Relaxed structures: P-4m2 AlInP2(100) [zincblende (110)] on I4/m Ga2Te5(121)

6 cells of AlInP2(100) on 2 of Ga2Te5(121), with [001] along [11-3]; the film is strained by +3.4% and −1.6% in the plane and −0.9% along its normal. The learned potential PET-MAD placed the film on the substrate, for up to three pairs of terminations. DFT then relaxed up to 6 Å on each side of the interface, with the rest of the substrate held and the rest of the film rigid, and the same atoms of each slab alone.

The interface (30 Al, 28 Ga, 30 In, 60 P and 70 Te atoms), relaxed in r2SCAN+rVV10:
218
Lattice="-5.329 10.4716 0 -7.9221 -10.4716 0 0 0 53.76" pbc="T T F"
Te -10.436 -4.457 6.749
Te -3.811 -4.457 6.749
Te -10.438 0.033 7.177
Te -3.813 0.033 7.177
Te -6.548 -7.051 7.313
Te -5.251 3.421 7.313
Ga -8.055 -5.007 7.458
Te -7.57 1.814 7.501
Te -0.945 1.814 7.501
Ga -6.758 5.465 7.458
Te -6.985 -2.65 7.838
Te -5.689 7.822 7.838
Ga -9.644 -2.304 7.993
Ga -3.019 -2.304 7.993
Ga -11.157 0.232 9.648
Ga -4.531 0.232 9.648
Te -7.208 0.561 9.968
Te -0.582 0.561 9.968
Te -8.649 -5.486 10.406
Te -7.353 4.985 10.406
Te -6.143 -3.668 10.566
Te -10.28 -2.064 10.608
Te -3.654 -2.064 10.608
Te -4.846 6.803 10.566
Te -10.415 2.398 10.994
Te -3.79 2.398 10.994
Ga -7.682 -7.737 11.314
Ga -6.386 2.735 11.314
Ga -9.459 -5.269 12.903
Ga -8.162 5.203 12.903
Te -5.444 -4.958 13.205
Te -4.148 5.513 13.205
Te -12.196 -0.514 13.568
Te -5.571 -0.514 13.568
Te -9.698 1.201 13.697
Te -3.073 1.201 13.697
Te -8.497 -7.556 13.826
Te -7.2 2.916 13.826
Te -8.624 -3.112 14.19
Te -7.327 7.36 14.19
Ga -11.235 -2.801 14.492
Ga -4.609 -2.801 14.492
Ga -13.011 -0.333 16.08
Ga -6.386 -0.333 16.08
Te -8.997 -0.023 16.382
Te -2.371 -0.023 16.382
Te -9.123 4.421 16.746
Te -2.498 4.421 16.746
Te -7.922 -4.335 16.875
Te -6.626 6.136 16.875
Te -5.424 -2.62 17.004
Te -4.128 7.852 17.004
Te -6.847 -8.648 17.367
Te -5.551 1.824 17.367
Ga -8.162 2.135 17.669
Ga -1.536 2.135 17.669
Ga -4.609 -5.869 19.258
Ga -3.313 4.602 19.258
Te -7.221 -5.559 19.56
Te -5.924 4.913 19.56
Te -7.347 -1.115 19.923
Te -6.051 9.357 19.923
Te -11.475 0.6 20.052
Te -4.849 0.6 20.052
Te -8.977 2.316 20.181
Te -2.351 2.316 20.181
Te -10.4 -3.712 20.544
Te -3.774 -3.712 20.544
Ga -6.386 -3.401 20.846
Ga -5.089 7.07 20.846
Ga -1.501 -0.832 22.434
Ga -8.119 -0.883 22.456
Te -10.743 -0.589 22.762
Te -4.117 -0.571 22.816
Te -5.643 -6.699 23.13
Te -8.515 5.647 23.068
Te -9.607 -4.95 23.3
Te -4.295 3.823 23.317
Te -6.004 7.275 23.336
Te -7.151 -3.197 23.356
Te -8.518 -9.144 23.544
Te -7.271 1.315 23.612
Ga -3.088 1.585 23.943
Ga -9.813 1.571 24.027
Ga -6.48 -6.667 25.625
Te -9.11 -1.855 25.805
Te -9.018 -6.088 25.916
Ga -4.965 4.205 25.852
Te -7.507 4.452 26.37
Te -7.198 -0.03 26.598
Te -10.976 1.548 26.633
Te -4.228 1.806 26.61
Te -3.967 6.45 26.58
Te -3.394 -1.746 26.791
Te -5.47 -4.499 26.908
Te -0.825 -0.44 27.001
Ga -6.555 7.162 27.191
Ga -8.23 -3.943 27.306
P -8.159 -7.329 28.879
P -4.716 -5.618 29.046
P -10.832 -1.859 29.017
P -3.646 1.307 29.035
Al -5.883 -7.735 29.12
Al -4.699 -0.843 29.146
P -7.078 -0.73 29.058
Al -7.631 4.638 29.072
Al -1.249 1.052 29.169
Al -8.62 -2.595 29.336
Al -3.97 6.566 29.302
P -6.356 6.574 29.397
In -7.954 0.906 30.879
In -4.507 2.851 30.949
P -7.007 3.269 30.931
In -8.789 -6.084 30.984
P -10.413 1.59 31.037
P -3.327 5.069 31.034
In -5.389 -4.192 31.083
In -11.509 -0.702 31.083
P -7.845 -3.74 31.233
P -4.242 -1.944 31.157
P -0.734 -0.114 31.16
In -7.111 8.089 31.227
P -4.569 -5.626 33.019
P -7.274 -0.374 33.001
P -3.758 1.403 32.962
Al -11.048 2.76 33.032
Al -7.54 4.477 33.001
Al -3.98 6.245 33.037
P -8.089 -7.377 33.057
Al -8.433 -2.454 33.106
P -10.789 -2.128 33.066
Al -4.913 -0.689 33.069
Al -1.376 1.064 33.087
P -6.352 6.542 33.08
In -8.844 -5.964 35.028
In -5.315 -4.219 35.028
P -7.798 -3.659 35.027
P -4.269 -1.914 35.027
In -11.508 -0.728 35.028
P -0.74 -0.168 35.027
In -7.979 1.017 35.028
P -10.463 1.577 35.027
In -4.451 2.762 35.028
P -6.934 3.322 35.027
P -3.405 5.068 35.027
In -7.115 7.998 35.028
P -8.106 -7.372 37.009
P -4.577 -5.627 37.009
Al -8.404 -2.468 37.009
P -10.771 -2.137 37.009
Al -4.875 -0.723 37.009
P -7.242 -0.391 37.009
Al -1.346 1.022 37.009
P -3.713 1.354 37.009
Al -11.069 2.768 37.009
Al -7.54 4.513 37.009
Al -4.011 6.258 37.009
P -6.377 6.59 37.009
In -8.844 -5.964 38.99
In -5.315 -4.219 38.99
P -7.798 -3.659 38.99
P -4.269 -1.914 38.99
In -11.508 -0.728 38.99
P -0.74 -0.168 38.99
In -7.979 1.017 38.99
P -10.463 1.577 38.99
In -4.451 2.762 38.99
P -6.934 3.322 38.99
P -3.405 5.068 38.99
In -7.115 7.998 38.99
P -8.106 -7.372 40.971
P -4.577 -5.627 40.971
Al -8.404 -2.468 40.971
P -10.771 -2.137 40.971
Al -4.875 -0.723 40.971
P -7.242 -0.391 40.971
Al -1.346 1.022 40.971
P -3.713 1.354 40.971
Al -11.069 2.768 40.971
Al -7.54 4.513 40.971
Al -4.011 6.258 40.971
P -6.377 6.59 40.971
In -8.853 -5.951 42.919
In -5.324 -4.206 42.919
In -11.518 -0.715 42.919
In -7.989 1.03 42.919
In -4.46 2.775 42.919
In -7.125 8.011 42.919
P -7.813 -3.63 42.964
P -4.284 -1.885 42.964
P -0.755 -0.139 42.964
P -10.477 1.606 42.964
P -6.949 3.351 42.964
P -3.42 5.096 42.964
P -8.119 -7.356 44.947
P -4.59 -5.611 44.947
P -10.783 -2.12 44.947
P -7.254 -0.375 44.947
P -3.725 1.37 44.947
P -6.39 6.606 44.947
Al -8.417 -2.45 44.989
Al -4.888 -0.704 44.989
Al -1.359 1.041 44.989
Al -11.081 2.786 44.989
Al -7.553 4.531 44.989
Al -4.024 6.277 44.989
In -9.041 -5.587 46.451
In -5.512 -3.841 46.451
In -1.984 -2.096 46.451
In -11.706 -0.351 46.451
In -8.177 1.394 46.451
In -4.648 3.14 46.451
P -7.881 -3.495 47.047
P -4.353 -1.749 47.047
P -0.824 -0.004 47.047
P -10.546 1.741 47.047
P -7.017 3.486 47.047
P -3.488 5.232 47.047

The strained slab of P-4m2 AlInP2(100) [zincblende (110)] alone (30 Al, 30 In and 60 P atoms), relaxed in r2SCAN+rVV10:
120
Lattice="-5.329 10.4716 0 -7.9221 -10.4716 0 0 0 32" pbc="T T F"
P -8.157 -7.296 6.913
P -4.629 -5.55 6.912
P -10.823 -2.061 6.912
P -7.294 -0.315 6.912
P -3.765 1.431 6.914
P -6.43 6.665 6.914
Al -5.923 -7.367 7.589
Al -8.589 -2.131 7.589
Al -5.06 -0.387 7.588
Al -1.531 1.36 7.59
Al -7.724 4.849 7.588
Al -4.195 6.595 7.59
In -8.845 -5.972 8.996
In -5.317 -4.226 8.996
In -11.51 -0.736 8.996
In -7.981 1.009 8.996
In -4.451 2.754 8.997
In -7.117 7.991 8.997
P -7.795 -3.676 9.159
P -4.266 -1.93 9.159
P -0.737 -0.186 9.158
P -10.459 1.56 9.159
P -6.929 3.304 9.158
P -3.401 5.05 9.159
P -8.129 -7.352 11.061
P -4.6 -5.607 11.061
Al -8.422 -2.453 11.119
P -10.793 -2.117 11.061
Al -4.894 -0.708 11.118
P -7.264 -0.371 11.061
Al -1.364 1.037 11.118
P -3.735 1.373 11.062
Al -11.087 2.783 11.118
Al -7.559 4.527 11.118
Al -4.029 6.274 11.118
P -6.4 6.609 11.061
In -8.853 -5.967 13.069
In -5.324 -4.222 13.069
P -7.807 -3.662 13.069
P -4.278 -1.916 13.069
In -11.517 -0.731 13.069
P -0.749 -0.171 13.069
In -7.988 1.014 13.069
P -10.471 1.574 13.069
In -4.46 2.759 13.069
P -6.942 3.319 13.069
P -3.414 5.065 13.069
In -7.124 7.995 13.069
P -8.115 -7.375 15.05
P -4.586 -5.63 15.05
Al -8.413 -2.471 15.05
P -10.779 -2.139 15.05
Al -4.884 -0.726 15.05
P -7.25 -0.394 15.05
Al -1.355 1.02 15.05
P -3.722 1.351 15.05
Al -11.078 2.765 15.05
Al -7.549 4.51 15.05
Al -4.02 6.255 15.05
P -6.386 6.587 15.05
In -8.853 -5.967 17.031
In -5.324 -4.222 17.031
P -7.807 -3.662 17.031
P -4.278 -1.916 17.031
In -11.517 -0.731 17.031
P -0.749 -0.171 17.031
In -7.988 1.014 17.031
P -10.471 1.574 17.031
In -4.46 2.759 17.031
P -6.942 3.319 17.031
P -3.414 5.065 17.031
In -7.124 7.995 17.031
P -8.115 -7.375 19.012
P -4.586 -5.63 19.012
Al -8.413 -2.471 19.012
P -10.779 -2.139 19.012
Al -4.884 -0.726 19.012
P -7.25 -0.394 19.012
Al -1.355 1.02 19.012
P -3.722 1.351 19.012
Al -11.078 2.765 19.012
Al -7.549 4.51 19.012
Al -4.02 6.255 19.012
P -6.386 6.587 19.012
In -8.862 -5.954 20.961
In -5.333 -4.209 20.961
P -7.822 -3.633 21.005
P -4.293 -1.888 21.005
In -11.527 -0.718 20.961
P -0.764 -0.142 21.005
In -7.998 1.027 20.961
P -10.486 1.603 21.005
In -4.469 2.772 20.961
P -6.957 3.348 21.005
P -3.429 5.094 21.005
In -7.133 8.008 20.961
P -8.127 -7.359 22.988
P -4.599 -5.614 22.988
Al -8.426 -2.452 23.03
P -10.792 -2.123 22.988
Al -4.897 -0.707 23.03
P -7.263 -0.378 22.988
Al -1.368 1.038 23.03
P -3.734 1.367 22.988
Al -11.09 2.783 23.03
Al -7.561 4.529 23.03
Al -4.032 6.274 23.03
P -6.399 6.603 22.988
In -9.05 -5.589 24.492
In -5.521 -3.844 24.492
In -1.992 -2.099 24.492
In -11.715 -0.354 24.492
In -8.186 1.392 24.492
In -4.657 3.137 24.492
P -7.89 -3.498 25.088
P -4.362 -1.752 25.088
P -0.833 -0.007 25.088
P -10.555 1.738 25.088
P -7.026 3.484 25.088
P -3.497 5.229 25.088

The interface (30 Al, 28 Ga, 30 In, 60 P and 70 Te atoms), relaxed in r2SCAN+rVV10:
218
Lattice="-5.329 10.4716 0 -7.9221 -10.4716 0 0 0 53.76" pbc="T T F"
Te -10.436 -4.457 6.583
Te -3.811 -4.457 6.583
Te -10.438 0.033 7.012
Te -3.813 0.033 7.012
Te -6.548 -7.051 7.148
Te -5.251 3.421 7.148
Ga -8.055 -5.007 7.292
Te -7.57 1.814 7.336
Te -0.945 1.814 7.336
Ga -6.758 5.465 7.292
Te -6.985 -2.65 7.673
Te -5.689 7.822 7.673
Ga -9.644 -2.304 7.828
Ga -3.019 -2.304 7.828
Ga -11.157 0.232 9.483
Ga -4.531 0.232 9.483
Te -7.208 0.561 9.803
Te -0.582 0.561 9.803
Te -8.649 -5.486 10.241
Te -7.353 4.985 10.241
Te -6.143 -3.668 10.401
Te -10.28 -2.064 10.443
Te -3.654 -2.064 10.443
Te -4.846 6.803 10.401
Te -10.415 2.398 10.829
Te -3.79 2.398 10.829
Ga -7.682 -7.737 11.149
Ga -6.386 2.735 11.149
Ga -9.459 -5.269 12.738
Ga -8.162 5.203 12.738
Te -5.444 -4.958 13.04
Te -4.148 5.513 13.04
Te -12.196 -0.514 13.403
Te -5.571 -0.514 13.403
Te -9.698 1.201 13.532
Te -3.073 1.201 13.532
Te -8.497 -7.556 13.661
Te -7.2 2.916 13.661
Te -8.624 -3.112 14.024
Te -7.327 7.36 14.024
Ga -11.235 -2.801 14.326
Ga -4.609 -2.801 14.326
Ga -13.011 -0.333 15.915
Ga -6.386 -0.333 15.915
Te -8.997 -0.023 16.217
Te -2.371 -0.023 16.217
Te -9.123 4.421 16.58
Te -2.498 4.421 16.58
Te -7.922 -4.335 16.709
Te -6.626 6.136 16.709
Te -5.424 -2.62 16.838
Te -4.128 7.852 16.838
Te -6.847 -8.648 17.202
Te -5.551 1.824 17.202
Ga -8.162 2.135 17.504
Ga -1.536 2.135 17.504
Ga -4.609 -5.869 19.092
Ga -3.313 4.602 19.092
Te -7.221 -5.559 19.394
Te -5.924 4.913 19.394
Te -7.347 -1.115 19.758
Te -6.051 9.357 19.758
Te -11.475 0.6 19.887
Te -4.849 0.6 19.887
Te -8.977 2.316 20.016
Te -2.351 2.316 20.016
Te -10.4 -3.712 20.379
Te -3.774 -3.712 20.379
Ga -6.386 -3.401 20.681
Ga -5.089 7.07 20.681
Ga -8.096 -0.9 22.319
Ga -1.532 -0.798 22.252
Te -4.147 -0.59 22.547
Te -10.726 -0.609 22.623
Te -8.377 5.691 22.869
Te -5.495 -6.689 22.968
Te -9.716 -4.971 22.975
Te -8.636 -9.01 23.125
Te -4.364 3.931 23.059
Te -7.168 -3.253 23.188
Te -5.933 7.348 23.18
Te -7.194 1.165 23.621
Ga -9.714 1.523 23.806
Ga -3.26 1.59 23.817
Ga -6.289 -6.716 25.457
Te -8.907 -6.441 25.516
Ga -4.781 4.171 25.692
Te -2.69 -1.669 26.154
Te -0.4 0.041 26.429
Te -10.794 1.498 26.367
Te -3.795 1.831 26.413
Te -5.284 -4.455 26.736
Te -7.265 4.518 26.671
Te -3.896 6.53 26.677
Ga -7.949 -4.614 27.022
Te -8.609 -2.055 27.105
Te -6.4 0.032 27.296
Ga -6.439 7.016 27.375
In -3.836 -1.575 28.913
P -8.457 -5.451 29.227
P -5.075 -3.823 29.192
In -0.172 -0.214 29.205
In -9.981 1.43 29.194
P -3.95 3.055 29.229
In -6.363 3.542 29.229
In -3.06 5.376 29.216
P -11.007 -0.806 29.254
P -7.426 1.203 29.267
P -6.774 8.071 29.451
In -7.531 -3.136 29.565
P -10.737 3.184 30.941
Al -7.784 -6.922 31.024
P -1.032 1.474 30.99
Al -4.285 -5.203 31.075
P -4.488 -0.255 31.058
Al -3.392 1.884 31.15
P -7.271 4.926 31.147
Al -10.544 -1.614 31.34
Al -6.822 0.101 31.288
P -3.709 6.737 31.253
Al -6.066 6.969 31.347
P -8.155 -1.824 31.504
P -8.369 -5.789 33.095
P -4.85 -4.004 33.092
In -3.829 -1.664 33.098
In -0.343 0.149 33.076
In -10.043 1.875 33.081
In -7.325 -3.49 33.221
P -7.549 1.308 33.189
P -4.003 2.985 33.179
In -6.474 3.572 33.156
In -2.93 5.273 33.157
P -6.683 8.279 33.214
P -11.128 -0.402 33.26
Al -7.788 -6.914 35.134
Al -4.259 -5.168 35.134
P -8.086 -2.009 35.134
Al -10.452 -1.678 35.134
P -4.557 -0.264 35.134
Al -6.923 0.067 35.134
P -1.028 1.481 35.134
Al -3.395 1.813 35.134
P -10.75 3.226 35.134
P -7.221 4.972 35.134
P -3.693 6.717 35.134
Al -6.059 7.048 35.134
P -8.394 -5.723 37.115
P -4.865 -3.978 37.115
In -7.348 -3.418 37.115
In -3.819 -1.672 37.115
P -11.059 -0.487 37.115
In -0.29 0.073 37.115
P -7.53 1.258 37.115
In -10.013 1.818 37.115
P -4.001 3.003 37.115
In -6.484 3.563 37.115
In -2.955 5.309 37.115
P -6.665 8.239 37.115
Al -7.788 -6.914 39.096
Al -4.259 -5.168 39.096
P -8.086 -2.009 39.096
Al -10.452 -1.678 39.096
P -4.557 -0.264 39.096
Al -6.923 0.067 39.096
P -1.028 1.481 39.096
Al -3.395 1.813 39.096
P -10.75 3.226 39.096
P -7.221 4.972 39.096
P -3.693 6.717 39.096
Al -6.059 7.048 39.096
P -8.394 -5.723 41.077
P -4.865 -3.978 41.077
In -7.348 -3.418 41.078
In -3.819 -1.672 41.078
P -11.059 -0.487 41.077
In -0.29 0.073 41.078
P -7.53 1.258 41.077
In -10.013 1.818 41.078
P -4.001 3.003 41.077
In -6.484 3.563 41.078
In -2.955 5.309 41.078
P -6.665 8.239 41.077
Al -7.775 -6.924 43.03
Al -4.246 -5.179 43.03
Al -10.44 -1.688 43.03
Al -6.911 0.057 43.03
Al -3.382 1.802 43.03
Al -6.046 7.038 43.03
P -8.069 -2.027 43.085
P -4.54 -0.281 43.085
P -1.011 1.464 43.085
P -10.733 3.209 43.085
P -7.204 4.954 43.085
P -3.676 6.7 43.085
P -8.403 -5.7 44.989
P -4.874 -3.955 44.989
P -11.068 -0.464 44.989
P -7.539 1.281 44.989
P -4.01 3.026 44.989
P -6.674 8.262 44.989
In -7.353 -3.401 45.153
In -3.824 -1.655 45.153
In -0.295 0.09 45.153
In -10.017 1.835 45.153
In -6.488 3.58 45.153
In -2.96 5.326 45.153
Al -7.611 -7.247 46.559
Al -10.276 -2.011 46.559
Al -6.747 -0.266 46.559
Al -3.218 1.479 46.559
Al -9.411 4.97 46.559
Al -5.882 6.715 46.559
P -8.042 -2.083 47.236
P -4.513 -0.338 47.236
P -0.984 1.407 47.236
P -10.706 3.152 47.236
P -7.177 4.898 47.236
P -3.648 6.643 47.236

The strained slab of P-4m2 AlInP2(100) [zincblende (110)] alone (30 Al, 30 In and 60 P atoms), relaxed in r2SCAN+rVV10:
120
Lattice="-5.329 10.4716 0 -7.9221 -10.4716 0 0 0 32" pbc="T T F"
P -8.347 -5.846 6.906
P -4.819 -4.101 6.906
P -11.012 -0.611 6.906
P -7.483 1.134 6.906
P -3.954 2.88 6.906
P -6.619 8.116 6.906
In -7.192 -3.745 7.488
In -3.663 -2 7.488
In -9.857 1.491 7.488
In -6.328 3.236 7.488
In -2.799 4.981 7.488
In -5.463 10.217 7.488
Al -7.818 -6.88 8.965
Al -4.289 -5.134 8.964
P -8.112 -1.98 9.006
Al -10.483 -1.644 8.965
P -4.583 -0.235 9.006
Al -6.954 0.101 8.964
P -1.055 1.51 9.006
Al -3.425 1.847 8.964
P -10.777 3.255 9.005
P -7.248 5.001 9.006
P -3.719 6.746 9.006
Al -6.089 7.083 8.964
P -8.416 -5.712 10.998
P -4.888 -3.967 10.997
In -7.373 -3.395 11.023
In -3.844 -1.65 11.023
P -11.081 -0.476 10.998
In -0.315 0.096 11.023
P -7.552 1.269 10.997
In -10.038 1.841 11.023
P -4.023 3.014 10.997
In -6.509 3.586 11.023
In -2.98 5.331 11.023
P -6.688 8.25 10.998
Al -7.818 -6.88 12.988
Al -4.289 -5.135 12.988
P -8.116 -1.976 12.988
Al -10.483 -1.644 12.988
P -4.587 -0.231 12.988
Al -6.954 0.101 12.988
P -1.059 1.515 12.988
Al -3.425 1.846 12.988
P -10.781 3.26 12.988
P -7.252 5.005 12.988
P -3.723 6.75 12.988
Al -6.09 7.082 12.988
P -8.425 -5.69 14.968
P -4.896 -3.944 14.968
In -7.378 -3.384 14.969
In -3.85 -1.639 14.969
P -11.089 -0.454 14.968
In -0.321 0.106 14.969
P -7.56 1.292 14.968
In -10.043 1.852 14.969
P -4.031 3.037 14.968
In -6.514 3.597 14.969
In -2.985 5.342 14.969
P -6.696 8.273 14.968
Al -7.818 -6.88 16.95
Al -4.289 -5.135 16.95
P -8.116 -1.976 16.95
Al -10.483 -1.644 16.95
P -4.587 -0.231 16.95
Al -6.954 0.101 16.95
P -1.059 1.515 16.95
Al -3.425 1.846 16.95
P -10.781 3.26 16.95
P -7.252 5.005 16.95
P -3.723 6.75 16.95
Al -6.09 7.082 16.95
P -8.425 -5.69 18.931
P -4.896 -3.944 18.931
In -7.378 -3.384 18.931
In -3.85 -1.639 18.931
P -11.089 -0.454 18.931
In -0.321 0.106 18.931
P -7.56 1.292 18.931
In -10.043 1.852 18.931
P -4.031 3.037 18.931
In -6.514 3.597 18.931
In -2.985 5.342 18.931
P -6.696 8.273 18.931
Al -7.806 -6.891 20.883
Al -4.277 -5.145 20.883
P -8.099 -1.993 20.939
Al -10.47 -1.655 20.883
P -4.57 -0.248 20.939
Al -6.941 0.091 20.883
P -1.041 1.497 20.939
Al -3.412 1.836 20.883
P -10.764 3.243 20.939
P -7.235 4.988 20.939
P -3.706 6.733 20.939
Al -6.077 7.072 20.883
P -8.434 -5.667 22.842
P -4.905 -3.921 22.842
P -11.098 -0.431 22.842
P -7.569 1.314 22.842
P -4.04 3.06 22.842
P -6.705 8.296 22.842
In -7.383 -3.367 23.006
In -3.854 -1.622 23.006
In -0.325 0.123 23.006
In -10.048 1.869 23.006
In -6.519 3.614 23.006
In -2.99 5.359 23.006
Al -7.641 -7.213 24.413
Al -10.306 -1.978 24.413
Al -6.777 -0.232 24.413
Al -3.248 1.513 24.413
Al -9.442 5.003 24.413
Al -5.913 6.749 24.413
P -8.072 -2.05 25.089
P -4.543 -0.305 25.089
P -1.014 1.441 25.089
P -10.736 3.186 25.089
P -7.208 4.931 25.089
P -3.679 6.676 25.089
